Tetragonal V12Zn3HgN2 from first principles

This crystal was modelled from Ni6Zn2N (P4/mmm; itself a constructed crystal) by replacing Ni by V, then replacing 25% of the Zn by Hg in an ordered pattern.

Structure relaxed by r2SCAN in the program VASP. Relaxed separately: PBEsol (Quantum ESPRESSO) and the machine-learned potential SevenNet-0.

Computing times, on virtual CPUs of a shared Intel Xeon server
Method | k-points | One run
r2SCAN (VASP) | 6×6×6 | not given
PBEsol (Quantum ESPRESSO) | 6×6×6 | 3.7 min on 16 CPUs
SevenNet-0 | n/a | under 1 s on 1 CPU
One run is the wall time to compute the 18-atom cell from scratch, at fixed geometry with those k-points, plus any analysis of its bands, orbitals and charges, which differs between methods.

The density of states is a broadened average over interpolated bands, and can be 20% or more from the value at the Fermi level itself.

Formation energy (eV/atom): r2SCAN gives −0.333, PBEsol gives −0.349, SevenNet-0 gives −0.287
Volume per atom (Å³): r2SCAN gives 12.70, PBEsol gives 12.38, SevenNet-0 gives 13.05
Density of states within 0.4 eV of E_F (states/eV per atom): r2SCAN gives 0.78, PBEsol gives 0.82

It has no band gap in r2SCAN, and the states at the Fermi level are mainly V d.

At 0 K, SevenNet-0 finds it unstable, with imaginary vibration at the zone centre (down to 51i cm⁻¹). Its r2SCAN energy of mixing from V6Zn2N and V6Hg2N in the P4/mmm structure is −5 meV/atom.

The crystal is tetragonal (I4mm). Its primitive cell in extended XYZ format, in Å:
18
Lattice="-4.0389 4.0389 0 -4.0389 -4.0389 0 4.0389 0 7.0077" pbc="T T T"
N 0 0 0.017
N -4.039 0 0.017
V -0.11 2.019 3.547
V -3.929 2.019 3.547
V -2.019 3.929 3.547
V -2.019 0.11 3.547
V -0.039 -2.019 6.949
V 0.039 2.019 6.949
V -2.019 -0.039 6.949
V 2.019 0.039 6.949
V 0 0 1.988
V -4.039 0 1.988
V 0 0 5.041
V -4.039 0 5.041
Hg -2.019 -2.019 1.804
Zn -2.019 2.019 1.714
Zn -2.019 -2.019 5.15
Zn -2.019 2.019 5.33